Relaxed structures from a DFT study of a Ga dangling bond (backed by two As and one O) near the interface of Al2O3 on Ga-terminated GaAs(001)

They can include metastable forms and reference structures, such as a clean host or a free molecule. Learned potentials proposed many of the starting structures, and made any amorphous part.

A periodic cell (Al56As48Ga56HO95, net moment 1 μB), relaxed in r2SCAN:
256
Lattice="11.3358 0 0 0 11.3358 0 -0.0466 0.1965 31.2178" pbc="T T T"
O 1.734 4.091 0.25
Ga 8.667 8.701 0.16
Ga 2.574 8.824 0.234
Ga 8.164 2.748 0.261
Ga 5.794 5.508 0.321
Ga 0.133 11.259 0.312
Ga 5.269 0.475 0.493
Ga 2.863 2.909 0.986
As 9.817 4.295 1.383
As 1.261 7.155 1.471
As 7.064 7.269 1.483
As 4.103 10.058 1.704
As 9.896 10.063 1.736
As 1.337 1.337 1.914
As 6.967 1.464 1.875
As 4.37 4.448 1.953
Ga 8.461 5.744 2.915
Ga 11.222 2.969 2.992
Ga 2.695 5.848 3.038
Ga 11.297 8.538 3.049
Ga 5.611 8.608 3.003
Ga 8.451 0.047 3.197
Ga 5.703 2.972 3.33
Ga 2.785 11.35 3.296
As 1.33 4.353 4.449
As 9.851 7.128 4.443
As 9.848 1.565 4.507
As 4.164 7.231 4.463
As 7 9.961 4.53
As 4.205 1.512 4.61
As 7.137 4.437 4.567
As 1.323 9.926 4.582
Ga 11.261 0.102 5.912
Ga 2.74 2.951 5.937
Ga 5.593 5.807 5.894
Ga 11.27 5.753 5.903
Ga 8.445 8.538 5.909
Ga 5.626 0.08 5.983
Ga 8.477 2.956 5.975
Ga 2.785 8.58 5.977
As 4.192 4.371 7.319
As 9.853 10 7.315
As 1.341 1.504 7.351
As 7.044 1.527 7.363
As 9.885 4.356 7.378
As 1.35 7.16 7.355
As 7.009 7.174 7.359
As 4.192 10.009 7.381
Ga 2.767 0.092 8.782
Ga 8.462 0.086 8.751
Ga 5.597 2.944 8.758
Ga 11.271 2.917 8.783
Ga 2.786 5.768 8.762
Ga 8.43 5.751 8.775
Ga 5.612 8.6 8.79
Ga 11.277 8.607 8.764
As 1.369 4.342 10.149
As 4.195 1.513 10.174
As 9.857 1.486 10.2
As 7.015 4.34 10.207
As 4.179 7.196 10.2
As 9.839 7.192 10.17
As 1.359 10.008 10.217
As 7.049 10.025 10.17
Ga 11.292 5.774 11.54
Ga 5.636 0.095 11.581
Ga 11.286 0.1 11.643
Ga 2.755 2.924 11.564
Ga 8.409 2.874 11.618
Ga 5.608 5.795 11.613
Ga 8.434 8.606 11.608
Ga 2.776 8.597 11.669
As 9.891 4.324 12.919
As 4.148 4.353 12.948
As 1.379 1.542 13.038
As 1.327 7.133 13.039
As 6.983 7.254 13.047
As 4.259 10.04 13.029
As 9.874 9.982 13.043
As 6.992 1.47 13.087
Ga 8.471 5.755 14.255
Ga 2.883 0.165 14.415
Ga 5.491 2.956 14.395
Ga 11.28 2.993 14.426
Ga 2.771 5.707 14.439
Ga 11.306 8.594 14.487
Ga 8.43 11.328 14.48
Ga 5.546 8.612 14.598
As 6.966 4.445 15.608
As 9.878 1.496 15.782
As 9.837 7.051 15.813
As 1.579 9.981 15.764
As 1.36 4.319 15.95
As 3.991 7.193 15.896
As 4.125 1.641 15.968
As 7.09 9.969 16.072
Ga 8.23 2.891 16.868
Ga 0.229 0.206 16.962
Ga 5.587 5.816 17.138
Ga 5.813 0.4 17.216
Ga 0.167 5.99 17.309
Ga 8.231 8.053 17.334
Ga 2.41 2.722 17.578
Ga 2.653 8.585 17.651
O 7.003 1.776 17.869
O 6.68 7.224 17.934
O 0.911 7.69 17.894
O 1.298 1.252 18.177
O 8.714 3.694 18.437
O 11.166 10.424 18.418
O 4.316 8.416 18.63
O 4.784 11.248 18.688
Al 11.121 8.717 18.807
O 11.263 5.093 18.914
O 9.447 8.015 18.859
O 2.898 3.891 18.961
O 2.311 9.992 19.21
Al 7.551 2.436 19.476
Al 5.826 7.648 19.517
Al 1.119 11.307 19.544
Al 10.034 3.884 19.661
Al 4.008 9.764 19.775
O 6.373 3.79 20.031
Al 5.214 0.791 20.113
Al 4.384 4.026 20.103
Al 1.385 4.766 20.117
O 4.915 6.051 20.171
O 6.927 0.766 20.311
O 9.134 2.321 20.305
O 0.358 3.177 20.33
O 1.884 6.605 20.271
O 7.337 6.921 20.389
O 6.083 9.322 20.429
Al 8.881 7.695 20.57
O -0.002 8.613 20.586
O 4.362 2.231 20.718
O 9.043 4.922 20.842
Al 7.227 5.206 20.778
O 10.9 11.295 20.766
O 1.862 0.892 20.995
Al 3.474 6.702 21.013
O 3.844 8.448 21.146
O 8.745 9.375 21.108
Al 7.341 10.509 21.195
O 4.281 11.015 21.184
Al 9.741 1.138 21.348
O 3.071 4.649 21.261
Al 0.578 7.083 21.402
O 0.311 5.299 21.644
Al 10.414 9.812 21.583
Al 0.905 2.219 21.659
Al 3.387 1.181 21.83
O 9.892 7.143 22.038
O 8.572 0.253 22.222
Al 5.025 9.286 22.234
Al 9.991 5.269 22.38
O 6.748 5.203 22.498
O 10.773 1.862 22.611
O 2.169 2.744 22.816
O 6.475 10.336 22.835
O 3.549 6.553 22.891
Al 2.975 4.489 23.024
O 1.056 7.685 23.014
O 6.041 7.877 23.021
O 6.674 2.114 23.251
O 9.021 3.861 23.299
Al 5.391 6.191 23.312
O 10.757 9.696 23.318
O 3.99 0.847 23.464
Al 7.23 3.8 23.492
O 4.626 4.374 23.607
O 3.726 9.406 23.595
Al 7.662 0.352 23.75
Al 10.65 7.625 23.821
Al 2.654 7.917 23.785
Al 9.843 2.466 23.995
O 10.634 5.829 24.017
Al 7.14 8.866 24.078
O 1.491 0.694 24.277
Al 5.34 1.623 24.272
Al 0.38 10.675 24.47
Al 3.082 10.893 24.462
Al 1.54 2.576 24.61
O 2.026 4.45 24.553
O 8.248 10.195 24.563
O 8.774 7.814 24.673
O 8.763 1.402 24.833
O 11.159 3.091 24.956
O 1.761 9.695 25.017
O 6.816 4.218 25.141
O 5.294 6.289 25.066
O 6.424 0.502 25.206
Al 5.004 4.457 25.396
Al 10.872 4.812 25.394
O 4.682 2.651 25.514
O 2.33 7.186 25.463
Al 9.48 9.388 25.502
O 11.019 8.173 25.567
O 6.111 8.961 25.612
O 10.607 10.783 25.822
O 3.987 11.395 25.943
Al 2.246 5.465 26.014
Al 1.335 8.465 26.228
O 9.39 5.134 26.324
Al 5.85 7.338 26.33
Al 7.796 1.156 26.415
O 2.032 2.311 26.371
Al 5.651 10.527 26.372
Al 8.961 7.1 26.496
Al 3.707 1.733 26.603
O 3.757 4.867 26.64
Al 7.603 4.573 26.7
O 0.626 5.242 26.734
O 7.336 6.507 26.805
O 7.926 2.788 27.033
O 8.87 8.912 27.092
O 4.612 7.235 27.577
Al 10.543 11.094 27.551
O 6.686 11.496 27.609
O 9.08 0.692 27.798
Al 0.866 2.304 27.771
O 6.054 4.529 27.79
O 2.09 9.016 27.752
O 4.834 9.838 27.85
O 0.706 0.558 28.015
O 10.678 3.166 27.985
O 9.945 6.919 27.99
Al 10.404 5.178 28.096
O 4.354 1.682 28.219
Al 4.513 5.539 28.256
Al 9.017 2.658 28.425
Al 3.748 8.537 28.389
O 11.009 9.701 28.503
O 8.634 4.518 28.746
Al 9.656 8.55 28.761
Al 4.831 11.315 28.774
Al 1.426 10.354 28.914
O 1.863 2.842 29.119
O 3.04 5.382 29.115
Al 7.694 11.459 29.217
Al 6.956 4.862 29.284
O 3.024 11.294 29.291
Al 3.139 1.723 29.536
O 0.104 5.351 29.578
O 5.69 6.04 29.724
O 8.427 9.845 29.708
Al 1.717 4.58 29.793
O 8.287 1.852 29.874
O 3.516 8.481 30.068
O 6.012 11.453 30.085
H 10.78 0.962 30.392
O 9.785 7.728 30.465
O 1.173 10.143 30.7
O 6.902 4.225 30.918
O 3.943 1.975 31.058
Ga 10.859 6.263 31.137

A periodic cell (Al56As48Ga56HO95, charge +1), relaxed in HSE06:
256
Lattice="11.3358 0 0 0 11.3358 0 -0.0466 0.1965 31.2178" pbc="T T T"
O 1.746 4.105 0.231
Ga 8.662 8.702 0.165
Ga 2.567 8.821 0.23
Ga 8.154 2.749 0.261
Ga 5.786 5.507 0.327
Ga 0.13 11.253 0.318
Ga 5.253 0.476 0.485
Ga 2.857 2.913 0.971
As 9.811 4.292 1.385
As 1.256 7.149 1.473
As 7.064 7.266 1.487
As 4.098 10.053 1.703
As 9.895 10.055 1.746
As 1.337 1.337 1.915
As 6.959 1.456 1.874
As 4.367 4.441 1.962
Ga 8.459 5.739 2.914
Ga 11.218 2.966 2.989
Ga 2.69 5.842 3.036
Ga 5.609 8.604 3
Ga 11.297 8.529 3.053
Ga 8.448 0.041 3.195
Ga 5.702 2.962 3.331
Ga 2.786 11.346 3.295
As 9.853 7.116 4.445
As 9.851 1.557 4.506
As 1.332 4.342 4.451
As 4.167 7.22 4.461
As 7.002 9.95 4.531
As 4.209 1.5 4.613
As 7.141 4.428 4.569
As 1.327 9.917 4.583
Ga 11.266 0.093 5.907
Ga 2.744 2.937 5.931
Ga 11.275 5.742 5.901
Ga 5.596 5.796 5.889
Ga 8.451 8.527 5.904
Ga 5.633 0.068 5.981
Ga 8.482 2.946 5.971
Ga 2.792 8.569 5.973
As 4.201 4.351 7.319
As 9.863 9.985 7.314
As 1.352 1.488 7.352
As 7.054 1.512 7.364
As 9.894 4.341 7.379
As 1.36 7.145 7.356
As 7.019 7.159 7.358
As 4.203 9.993 7.382
Ga 8.476 0.071 8.743
Ga 2.778 0.072 8.776
Ga 5.61 2.929 8.754
Ga 11.282 2.9 8.775
Ga 2.793 5.743 8.753
Ga 8.441 5.736 8.769
Ga 5.625 8.584 8.783
Ga 11.289 8.593 8.758
As 4.212 1.491 10.175
As 9.878 1.466 10.199
As 1.374 4.323 10.155
As 7.035 4.32 10.211
As 4.199 7.163 10.189
As 9.855 7.174 10.172
As 1.374 9.988 10.221
As 7.069 10.005 10.168
Ga 11.3 5.756 11.544
Ga 5.664 0.08 11.569
Ga 11.306 0.085 11.642
Ga 2.763 2.894 11.554
Ga 8.438 2.855 11.609
Ga 5.629 5.775 11.604
Ga 2.786 8.547 11.641
Ga 8.461 8.594 11.602
As 4.163 4.33 12.936
As 9.913 4.298 12.943
As 1.346 7.104 13.047
As 7.014 7.233 13.048
As 4.278 9.989 12.987
As 7.035 1.447 13.083
As 1.397 1.52 13.051
As 9.903 9.959 13.051
Ga 5.489 2.899 14.348
Ga 8.509 5.75 14.266
Ga 2.903 0.089 14.366
Ga 2.768 5.643 14.432
Ga -0.006 2.995 14.456
Ga -0.011 8.562 14.491
Ga 8.469 11.31 14.481
Ga 5.585 8.625 14.559
As 6.984 4.377 15.598
As 9.914 1.486 15.789
As 9.877 7.022 15.847
As 1.589 9.959 15.771
As 4.184 1.522 15.879
As 3.931 7.236 15.857
As 1.42 4.287 16.019
As 7.12 9.959 16.081
Ga 5.784 6.104 16.75
Ga 8.284 2.862 16.909
Ga 0.284 0.223 16.981
Ga 5.856 0.391 17.243
Ga 8.287 8.093 17.339
Ga 0.217 5.987 17.364
Ga 2.625 2.617 17.508
Ga 2.627 8.667 17.719
O 7.043 1.766 17.885
O 6.713 7.2 17.921
O 0.923 7.707 17.944
O 1.393 1.238 18.172
O 11.22 10.44 18.442
O 8.73 3.711 18.453
O 3.538 3.698 18.633
O 4.329 8.416 18.602
O 4.808 11.277 18.709
Al 11.127 8.739 18.846
O 9.447 8.056 18.875
O 11.254 5.135 18.99
O 2.364 9.994 19.223
Al 7.558 2.43 19.497
Al 5.811 7.632 19.524
Al 1.165 11.312 19.549
Al 10.02 3.89 19.694
Al 4.087 9.767 19.774
O 6.408 3.791 20.046
Al 4.457 3.956 20.087
O 4.898 6.045 20.147
Al 5.219 0.802 20.153
O 6.934 0.775 20.323
O 9.144 2.326 20.309
Al 1.219 4.871 20.323
O 0.369 3.223 20.377
O 1.813 6.645 20.357
O 7.338 6.918 20.37
O 6.086 9.332 20.382
Al 8.865 7.726 20.581
O -0.023 8.659 20.622
O 4.405 2.22 20.825
Al 7.243 5.208 20.793
O 10.901 11.325 20.786
O 9.044 4.928 20.873
O 1.874 0.894 20.992
Al 3.456 6.712 20.977
O 2.978 4.585 21.136
O 3.881 8.436 21.121
O 8.73 9.397 21.11
Al 7.324 10.514 21.204
O 4.291 11 21.196
Al 9.727 1.149 21.369
Al 0.508 7.15 21.482
Al 10.384 9.856 21.616
Al 0.898 2.196 21.672
O 0.258 5.348 21.761
Al 3.385 1.169 21.86
O 9.868 7.17 22.046
O 8.563 0.253 22.235
Al 4.996 9.286 22.261
Al 9.924 5.297 22.444
O 6.751 5.212 22.5
O 10.754 1.887 22.617
O 2.167 2.731 22.811
O 3.505 6.522 22.838
O 6.46 10.325 22.832
Al 2.958 4.476 22.963
O 6.022 7.879 23.019
O 1.016 7.714 23.071
O 6.653 2.103 23.266
O 8.984 3.87 23.325
Al 5.372 6.189 23.288
O 10.731 9.718 23.343
O 3.976 0.807 23.476
Al 7.191 3.794 23.504
O 4.616 4.38 23.539
O 3.681 9.381 23.593
Al 7.654 0.363 23.768
Al 2.635 7.886 23.792
Al 10.612 7.658 23.877
Al 9.826 2.481 24.009
O 10.566 5.863 24.06
Al 7.12 8.873 24.088
O 1.467 0.7 24.272
Al 5.318 1.597 24.283
O 2.041 4.451 24.521
Al 0.359 10.683 24.505
Al 3.056 10.882 24.479
Al 1.528 2.591 24.612
O 8.223 10.202 24.576
O 8.76 7.835 24.686
O 8.75 1.411 24.84
O 11.147 3.119 24.945
O 5.239 6.294 25.033
O 6.762 4.218 25.143
O 1.743 9.72 25.056
O 6.412 0.503 25.216
Al 4.952 4.459 25.352
Al 10.83 4.824 25.417
O 4.621 2.655 25.472
O 2.309 7.188 25.463
Al 9.452 9.404 25.533
O 11.001 8.204 25.596
O 6.081 8.959 25.606
O 10.573 10.8 25.842
O 3.981 11.398 25.94
Al 2.227 5.458 26.001
Al 1.323 8.47 26.243
O 9.352 5.132 26.345
Al 5.808 7.331 26.309
Al 7.781 1.156 26.427
O 2.003 2.312 26.371
Al 5.64 10.526 26.382
Al 8.919 7.104 26.516
Al 3.68 1.736 26.596
O 3.743 4.869 26.619
Al 7.557 4.571 26.703
O 0.611 5.246 26.718
O 7.294 6.502 26.772
O 7.901 2.791 27.033
O 8.837 8.908 27.109
O 4.592 7.235 27.57
Al 10.524 11.103 27.573
O 6.677 11.491 27.608
O 9.06 0.701 27.804
Al 0.842 2.307 27.777
O 6.033 4.528 27.801
O 2.075 9.012 27.764
O 4.818 9.839 27.848
O 0.687 0.563 28.026
O 10.653 3.169 27.985
O 9.904 6.916 28.001
Al 10.356 5.174 28.116
O 4.332 1.679 28.206
Al 4.494 5.54 28.249
Al 8.991 2.661 28.426
Al 3.735 8.536 28.394
O 10.992 9.702 28.505
O 8.607 4.512 28.758
Al 9.639 8.553 28.773
Al 4.807 11.315 28.771
Al 1.412 10.353 28.919
O 1.848 2.844 29.113
O 3.002 5.392 29.071
Al 7.675 11.46 29.222
Al 6.928 4.853 29.293
O 3.008 11.297 29.283
Al 3.121 1.723 29.526
O 0.079 5.348 29.577
O 5.658 6.023 29.731
O 8.414 9.851 29.719
Al 1.7 4.587 29.776
O 8.271 1.853 29.875
O 3.513 8.484 30.069
O 5.992 11.456 30.076
H 10.765 0.962 30.403
O 9.778 7.731 30.47
O 1.169 10.143 30.7
O 6.895 4.231 30.929
O 3.926 1.971 31.047
Ga 10.852 6.263 31.139

A periodic cell (Al56As48Ga56HO95, net moment 1 μB), relaxed in HSE06:
256
Lattice="11.3358 0 0 0 11.3358 0 -0.0466 0.1965 31.2178" pbc="T T T"
Ga 8.669 8.7 0.15
O 1.743 4.092 0.23
Ga 2.569 8.826 0.224
Ga 8.164 2.749 0.25
Ga 5.801 5.502 0.316
Ga 0.134 11.258 0.312
Ga 5.263 0.475 0.481
Ga 2.862 2.909 0.972
As 9.814 4.295 1.38
As 1.256 7.154 1.467
As 7.067 7.269 1.479
As 4.1 10.057 1.701
As 9.895 10.059 1.736
As 1.337 1.339 1.915
As 6.963 1.465 1.868
As 4.371 4.446 1.952
Ga 8.461 5.745 2.913
Ga 11.219 2.972 2.99
Ga 2.693 5.849 3.031
Ga 5.61 8.608 2.997
Ga 11.296 8.535 3.05
Ga 8.448 0.047 3.191
Ga 5.702 2.97 3.33
Ga 2.786 11.351 3.297
As 1.329 4.354 4.447
As 9.849 7.127 4.444
As 9.846 1.566 4.504
As 4.163 7.231 4.459
As 6.999 9.961 4.527
As 4.205 1.512 4.613
As 7.138 4.439 4.567
As 1.322 9.926 4.582
Ga 11.259 0.103 5.911
Ga 2.738 2.952 5.937
Ga 5.592 5.808 5.892
Ga 11.271 5.753 5.905
Ga 8.444 8.539 5.909
Ga 5.627 0.079 5.985
Ga 8.476 2.956 5.976
Ga 2.786 8.58 5.978
As 4.192 4.372 7.321
As 9.852 10.001 7.317
As 1.34 1.505 7.352
As 7.044 1.527 7.366
As 9.885 4.356 7.38
As 1.35 7.16 7.357
As 7.008 7.175 7.36
As 4.192 10.009 7.384
Ga 2.766 0.092 8.785
Ga 8.463 0.086 8.755
Ga 5.597 2.946 8.761
Ga 11.27 2.916 8.787
Ga 2.787 5.769 8.767
Ga 8.429 5.751 8.778
Ga 5.612 8.6 8.795
Ga 11.277 8.608 8.767
As 4.195 1.514 10.179
As 9.857 1.487 10.207
As 1.369 4.342 10.155
As 7.015 4.34 10.212
As 4.18 7.196 10.208
As 9.839 7.193 10.174
As 1.359 10.008 10.222
As 7.049 10.025 10.176
Ga 11.293 5.775 11.545
Ga 5.636 0.098 11.588
Ga 2.755 2.924 11.573
Ga 8.408 2.874 11.626
Ga 5.61 5.796 11.621
Ga 8.434 8.605 11.615
Ga 11.288 0.101 11.65
Ga 2.775 8.597 11.677
As 9.893 4.324 12.926
As 4.149 4.355 12.959
As 1.327 7.133 13.048
As 4.258 10.041 13.035
As 9.878 9.981 13.049
As 1.38 1.541 13.05
As 6.992 1.472 13.097
As 6.985 7.254 13.057
Ga 8.475 5.754 14.266
Ga 2.885 0.163 14.428
Ga 5.49 2.956 14.408
Ga 11.282 2.995 14.436
Ga 2.774 5.71 14.451
Ga 11.306 8.592 14.497
Ga 8.434 11.327 14.483
Ga 5.546 8.616 14.602
As 6.968 4.446 15.622
As 9.878 1.496 15.79
As 9.838 7.053 15.828
As 1.578 9.976 15.777
As 3.987 7.208 15.905
As 4.125 1.64 15.983
As 1.363 4.32 15.962
As 7.093 9.971 16.073
Ga 8.229 2.886 16.887
Ga 0.23 0.206 16.975
Ga 5.583 5.827 17.145
Ga 5.82 0.399 17.23
Ga 0.167 5.989 17.326
Ga 8.223 8.059 17.344
Ga 2.41 2.721 17.592
Ga 2.646 8.593 17.673
O 7.007 1.771 17.887
O 6.674 7.235 17.949
O 0.908 7.691 17.909
O 1.303 1.246 18.185
O 11.173 10.424 18.433
O 8.715 3.681 18.457
O 4.31 8.409 18.644
O 4.798 11.238 18.7
Al 11.115 8.717 18.817
O 11.261 5.082 18.923
O 9.44 8.024 18.865
O 2.896 3.885 18.976
O 2.32 9.991 19.217
Al 7.553 2.437 19.491
Al 5.818 7.643 19.532
Al 1.125 11.301 19.55
Al 10.031 3.881 19.681
Al 4.016 9.758 19.788
O 6.369 3.786 20.043
Al 5.219 0.783 20.123
Al 4.38 4.02 20.112
Al 1.377 4.761 20.132
O 4.916 6.042 20.185
O 6.928 0.759 20.324
O 9.134 2.315 20.321
O 0.355 3.176 20.346
O 1.884 6.594 20.288
O 7.336 6.917 20.396
O 6.078 9.316 20.448
Al 8.877 7.697 20.574
O -0.007 8.605 20.592
O 4.362 2.222 20.719
Al 7.217 5.204 20.789
O 10.902 11.287 20.781
O 9.034 4.921 20.852
O 1.86 0.89 21.001
Al 3.475 6.691 21.026
O 8.742 9.375 21.11
O 3.85 8.436 21.154
Al 7.338 10.506 21.21
O 4.28 11.011 21.189
O 3.072 4.643 21.275
Al 9.739 1.128 21.357
Al 0.573 7.078 21.409
O 0.296 5.3 21.644
Al 10.409 9.803 21.59
Al 0.9 2.21 21.667
Al 3.387 1.175 21.829
O 9.887 7.145 22.041
O 8.57 0.245 22.232
Al 5.031 9.27 22.241
Al 9.982 5.273 22.384
O 6.742 5.197 22.507
O 10.768 1.856 22.617
O 2.164 2.737 22.821
O 6.477 10.326 22.846
O 3.551 6.55 22.901
Al 2.98 4.478 23.034
O 1.055 7.683 23.014
O 6.043 7.872 23.038
O 6.672 2.112 23.266
O 9.016 3.862 23.307
Al 5.39 6.186 23.325
O 10.752 9.686 23.325
O 3.988 0.847 23.463
Al 7.225 3.798 23.503
O 4.627 4.376 23.621
O 3.725 9.401 23.594
Al 7.663 0.348 23.759
Al 10.653 7.627 23.821
Al 2.652 7.916 23.784
Al 9.836 2.465 23.996
O 10.629 5.831 24.016
Al 7.138 8.866 24.09
O 1.49 0.682 24.272
Al 5.337 1.616 24.279
Al 0.382 10.662 24.473
Al 3.083 10.89 24.454
Al 1.532 2.567 24.607
O 2.021 4.441 24.552
O 8.246 10.192 24.573
O 8.776 7.815 24.681
O 8.763 1.398 24.835
O 11.155 3.089 24.952
O 1.767 9.688 25.01
O 5.302 6.286 25.076
O 6.425 0.498 25.21
O 6.818 4.217 25.15
Al 5.011 4.456 25.408
Al 10.871 4.809 25.386
O 4.679 2.648 25.516
O 2.325 7.182 25.46
Al 9.485 9.382 25.5
O 11.024 8.174 25.564
O 6.114 8.957 25.623
O 10.611 10.775 25.823
O 3.991 11.393 25.931
Al 2.242 5.461 26.007
Al 1.337 8.463 26.222
O 9.394 5.134 26.32
Al 5.856 7.334 26.338
Al 7.794 1.15 26.414
O 2.024 2.297 26.367
Al 5.651 10.525 26.371
Al 8.964 7.099 26.495
Al 3.7 1.726 26.595
O 3.752 4.87 26.633
Al 7.608 4.572 26.708
O 0.624 5.235 26.724
O 7.343 6.506 26.812
O 7.919 2.781 27.03
O 8.881 8.908 27.093
O 4.613 7.24 27.579
Al 10.536 11.084 27.552
O 6.683 11.493 27.606
O 2.086 9.018 27.743
O 9.074 0.685 27.792
Al 0.858 2.297 27.766
O 6.042 4.532 27.778
O 4.829 9.841 27.844
O 0.694 0.555 28.017
O 10.672 3.163 27.981
O 9.948 6.915 27.985
Al 10.402 5.173 28.081
O 4.346 1.677 28.21
Al 4.501 5.544 28.248
Al 9.011 2.656 28.416
Al 3.742 8.543 28.382
O 11.01 9.698 28.505
O 8.615 4.515 28.72
Al 9.661 8.544 28.756
Al 4.829 11.317 28.765
Al 1.423 10.353 28.91
O 1.86 2.837 29.107
O 3.019 5.388 29.088
Al 7.692 11.458 29.209
Al 6.941 4.858 29.27
O 3.021 11.293 29.277
Al 3.132 1.716 29.523
O 0.093 5.34 29.57
O 5.673 6.023 29.721
O 8.424 9.847 29.706
Al 1.711 4.577 29.775
O 8.291 1.851 29.867
O 3.505 8.486 30.056
O 6.008 11.455 30.075
H 10.773 0.97 30.397
O 9.783 7.725 30.458
O 1.177 10.152 30.694
O 6.913 4.233 30.906
O 3.931 1.968 31.046
Ga 10.858 6.258 31.127
